Relaxed structures: Pnma PdGe(101) on Fm-3m PbS(111)

2 cells of PdGe(101) on 4 of PbS(111), with [010] along [1-21]; the film is strained by +3.5% and −1.6% in the plane and −1.1% along its normal. The learned potential PET-MAD placed the film on the substrate, for up to three pairs of terminations. DFT then relaxed up to 6 Å on each side of the interface, with the rest of the substrate held and the rest of the film rigid, and the same atoms of each slab alone.

The interface (24 Ge, 28 Pb, 24 Pd and 28 S atoms), relaxed in r2SCAN+rVV10:
104
Lattice="0 7.2804 0 -8.4066 0 0 0 0 50.4" pbc="T T F"
Pb -6.301 6.238 6.86
Pb -2.098 6.238 6.86
S -8.405 5.035 8.172
S -4.202 5.035 8.172
S -6.309 1.086 8.379
S -2.106 1.086 8.379
Pb -4.207 0.047 10.012
Pb -0.003 0.047 10.012
Pb -6.3 3.638 10.018
Pb -2.097 3.638 10.018
S -8.405 2.513 11.685
S -4.202 2.513 11.685
S -6.306 5.988 11.781
S -2.103 5.988 11.781
Pb -6.305 1.213 13.464
Pb -2.102 1.213 13.464
Pb -4.203 4.854 13.464
Pb 0 4.854 13.464
S -4.203 0 15.18
S 0 0 15.18
S -6.305 3.64 15.18
S -2.102 3.64 15.18
Pb -4.203 2.427 16.896
Pb 0 2.427 16.896
Pb -6.305 6.067 16.896
Pb -2.102 6.067 16.896
S -6.305 1.213 18.612
S -2.102 1.213 18.612
S -4.203 4.854 18.612
S 0 4.854 18.612
Pb -4.203 0 20.328
Pb 0 0 20.328
Pb -6.305 3.64 20.328
Pb -2.102 3.64 20.328
S -4.203 2.427 22.044
S 0 2.427 22.044
S -6.305 6.067 22.044
S -2.102 6.067 22.044
Pb -6.305 1.213 23.76
Pb -2.102 1.213 23.76
Pb -4.203 4.854 23.76
Pb 0 4.854 23.76
S -6.298 3.668 25.38
S -2.119 3.668 25.37
S -4.204 0.059 25.556
S -0.009 7.156 25.592
Pb -4.238 2.335 27.187
Pb -8.381 2.402 27.164
Pb -2.045 6.097 27.224
Pb -6.345 6.111 27.321
S -2.118 1.193 28.72
S -6.313 1.266 28.761
S -8.365 4.744 28.934
S -4.368 5.09 29.563
Pb -2.129 3.507 30.103
Pb -6.441 3.35 30.572
Ge -4.473 6.078 31.754
Ge -4.024 1.365 31.897
Ge -0.406 1.212 32.484
Ge -0.562 4.987 32.639
Pd -2.154 2.94 32.793
Pd -2.234 6.813 32.768
Pd -6.387 1.183 32.857
Pd -6.492 5.113 32.879
Pd -8.171 3.159 34.324
Pd -3.962 4.93 34.303
Pd -3.942 1.342 34.433
Ge -5.717 3.152 34.351
Pd -8.23 6.819 34.405
Ge -5.703 6.79 34.579
Ge -2.269 3.154 35.226
Ge -2.29 6.763 35.208
Ge -0.084 1.366 36.077
Ge -0.09 4.953 36.08
Ge -5.035 4.947 36.732
Ge -5.041 1.333 36.801
Pd -6.792 3.147 36.928
Pd -6.801 6.782 36.948
Pd -2.556 1.317 36.959
Pd -2.574 4.968 36.956
Pd -4.339 3.141 38.515
Pd -4.339 6.781 38.515
Pd -0.098 1.323 38.554
Pd -0.098 4.963 38.554
Ge -1.855 3.143 38.69
Ge -1.855 6.783 38.69
Ge -6.803 3.144 39.403
Ge -6.803 6.785 39.403
Ge -4.634 1.322 40.275
Ge -4.634 4.963 40.275
Ge -1.161 1.325 41.007
Pd -2.972 3.146 41.046
Ge -1.161 4.965 41.007
Pd -2.972 6.786 41.046
Pd -7.065 1.325 41.134
Pd -7.065 4.966 41.134
Pd -0.494 3.144 42.557
Pd -0.494 6.784 42.557
Pd -4.594 1.322 42.715
Pd -4.594 4.962 42.715
Ge -6.388 3.141 42.933
Ge -6.388 6.782 42.933
Ge -2.872 3.136 43.517
Ge -2.872 6.776 43.517

The strained slab of Pnma PdGe(101) alone (24 Ge and 24 Pd atoms), relaxed in r2SCAN+rVV10:
48
Lattice="0 7.2804 0 -8.4066 0 0 0 0 25.6" pbc="T T F"
Ge -4.184 1.892 7.007
Ge -4.598 6.506 7.231
Ge -0.428 1.325 7.589
Ge -0.643 5.008 7.707
Pd -2.179 3.017 7.901
Pd -2.246 6.926 7.902
Pd -6.409 1.22 7.968
Pd -6.549 5.129 8.029
Pd -8.185 3.203 9.407
Pd -3.987 1.339 9.534
Ge -5.73 3.205 9.453
Pd -4 5.037 9.464
Pd -8.273 6.861 9.483
Ge -5.796 6.828 9.736
Ge -2.315 3.168 10.305
Ge -2.289 6.787 10.333
Ge -0.114 1.41 11.178
Ge -0.111 4.984 11.179
Ge -5.069 1.362 11.899
Ge -5.061 4.967 11.867
Pd -6.826 3.175 12.039
Pd -2.581 1.348 12.056
Pd -2.591 4.969 12.055
Pd -6.846 6.806 12.066
Pd -4.368 3.163 13.623
Pd -4.368 6.803 13.623
Pd -0.127 1.345 13.661
Pd -0.127 4.985 13.661
Ge -1.884 3.165 13.797
Ge -1.884 6.805 13.797
Ge -6.832 3.166 14.51
Ge -6.832 6.806 14.51
Ge -4.663 1.344 15.382
Ge -4.663 4.984 15.382
Ge -1.19 1.347 16.114
Ge -1.19 4.987 16.114
Pd -7.095 1.347 16.242
Pd -3.001 3.168 16.153
Pd -7.095 4.988 16.242
Pd -3.001 6.808 16.153
Pd -0.523 3.166 17.664
Pd -0.523 6.806 17.664
Pd -4.623 1.344 17.822
Pd -4.623 4.984 17.822
Ge -6.417 3.163 18.041
Ge -6.417 6.803 18.041
Ge -2.901 3.158 18.624
Ge -2.901 6.798 18.624

The interface (24 Ge, 28 Pb, 24 Pd and 28 S atoms), relaxed in r2SCAN+rVV10:
104
Lattice="0 7.2804 0 -8.4066 0 0 0 0 50.4" pbc="T T F"
Pb -6.301 6.238 6.893
Pb -2.098 6.238 6.893
S -8.405 5.035 8.205
S -4.202 5.035 8.205
S -6.309 1.086 8.412
S -2.106 1.086 8.412
Pb -4.207 0.047 10.045
Pb -0.003 0.047 10.045
Pb -6.3 3.638 10.051
Pb -2.097 3.638 10.051
S -8.405 2.513 11.718
S -4.202 2.513 11.718
S -6.306 5.988 11.814
S -2.103 5.988 11.814
Pb -6.305 1.213 13.497
Pb -2.102 1.213 13.497
Pb -4.203 4.854 13.497
Pb 0 4.854 13.497
S -4.203 0 15.213
S 0 0 15.213
S -6.305 3.64 15.213
S -2.102 3.64 15.213
Pb -4.203 2.427 16.929
Pb 0 2.427 16.929
Pb -6.305 6.067 16.929
Pb -2.102 6.067 16.929
S -6.305 1.213 18.645
S -2.102 1.213 18.645
S -4.203 4.854 18.645
S 0 4.854 18.645
Pb -4.203 0 20.361
Pb 0 0 20.361
Pb -6.305 3.64 20.361
Pb -2.102 3.64 20.361
S -4.203 2.427 22.077
S 0 2.427 22.077
S -6.305 6.067 22.077
S -2.102 6.067 22.077
Pb -6.305 1.213 23.793
Pb -2.102 1.213 23.793
Pb -4.203 4.854 23.793
Pb 0 4.854 23.793
S -0.025 7.265 25.405
S -2.111 3.821 25.524
S -4.183 7.25 25.453
S -6.35 3.526 25.652
Pb -6.336 6.099 27.131
Pb -2.101 6.066 27.069
Pb -8.358 2.383 27.294
Pb -4.066 2.248 27.557
S -4.271 4.85 28.681
S -6.307 1.276 28.829
S -8.324 4.802 28.819
S -2.382 1.679 30.052
Pb -6.254 3.623 30.163
Pb -2.164 4.212 30.433
Pd -2.46 1.722 32.55
Pd -6.699 0.021 32.722
Ge -0.026 1.762 32.727
Pd -6.745 3.604 32.78
Ge -8.397 5.504 32.786
Pd -2.465 5.515 32.759
Ge -4.943 1.795 33.311
Ge -4.957 5.473 33.294
Ge -2.814 3.577 34.233
Ge -2.847 0.045 34.331
Ge -7.732 7.275 35.02
Pd -1.096 1.811 35.143
Ge -7.751 3.641 35.059
Pd -5.256 3.636 35.159
Pd -1.073 5.464 35.193
Pd -5.268 7.277 35.212
Pd -7.028 1.814 36.749
Pd -2.758 3.627 36.75
Pd -2.758 0.003 36.802
Pd -7.012 5.453 36.76
Ge -4.54 1.825 36.917
Ge -4.528 5.445 36.906
Ge -1.092 1.815 37.628
Ge -1.092 5.456 37.628
Ge -7.337 3.631 38.499
Ge -7.337 7.271 38.499
Ge -3.88 3.634 39.21
Ge -3.88 7.274 39.21
Pd -5.651 1.815 39.323
Pd -5.651 5.455 39.323
Pd -1.4 3.638 39.369
Pd -1.4 7.278 39.369
Pd -3.189 1.817 40.907
Pd -7.375 3.632 40.949
Pd -3.189 5.457 40.907
Pd -7.375 7.273 40.949
Ge -0.675 1.813 41.152
Ge -0.675 5.453 41.152
Ge -5.603 1.815 41.821
Ge -5.603 5.455 41.821
Ge -3.426 3.635 42.822
Ge -3.426 7.276 42.822
Pd -1.676 1.817 43.367
Pd -5.876 3.636 43.391
Pd -1.676 5.457 43.367
Pd -5.876 7.276 43.391
Ge -8.353 3.638 43.521
Ge -8.353 7.278 43.521

The strained slab of Pnma PdGe(101) alone (24 Ge and 24 Pd atoms), relaxed in r2SCAN+rVV10:
48
Lattice="0 7.2804 0 -8.4066 0 0 0 0 25.6" pbc="T T F"
Ge -0.143 1.819 7.423
Ge -0.147 5.458 7.417
Pd -2.614 1.816 7.504
Pd -6.854 3.642 7.508
Pd -2.615 5.456 7.502
Pd -6.854 7.274 7.508
Ge -5.087 1.816 8.11
Ge -5.083 5.456 8.116
Ge -2.911 3.636 9.086
Ge -2.911 7.276 9.085
Ge -7.828 3.635 9.781
Ge -7.828 7.275 9.781
Pd -1.142 1.815 9.963
Pd -5.346 3.632 9.98
Pd -1.142 5.456 9.963
Pd -5.345 7.278 9.98
Pd -7.091 1.813 11.536
Pd -7.091 5.454 11.536
Pd -2.832 3.637 11.575
Pd -2.832 7.276 11.575
Ge -4.605 1.816 11.709
Ge -4.606 5.456 11.707
Ge -1.16 1.817 12.41
Ge -1.16 5.457 12.41
Ge -7.405 3.633 13.281
Ge -7.405 7.273 13.281
Ge -3.947 3.636 13.992
Ge -3.947 7.276 13.992
Pd -5.719 1.816 14.105
Pd -5.719 5.457 14.105
Pd -1.468 -0.001 14.151
Pd -1.468 3.639 14.151
Pd -3.256 1.818 15.689
Pd -7.443 3.634 15.731
Pd -3.256 5.459 15.689
Pd -7.443 7.274 15.731
Ge -0.743 1.815 15.934
Ge -0.743 5.455 15.934
Ge -5.671 1.817 16.603
Ge -5.671 5.457 16.603
Ge -3.493 3.637 17.603
Ge -3.493 7.278 17.603
Pd -1.744 1.819 18.148
Pd -1.744 5.459 18.148
Pd -5.943 3.637 18.173
Pd -5.943 7.278 18.173
Ge -0.014 -0.001 18.303
Ge -0.014 3.639 18.303
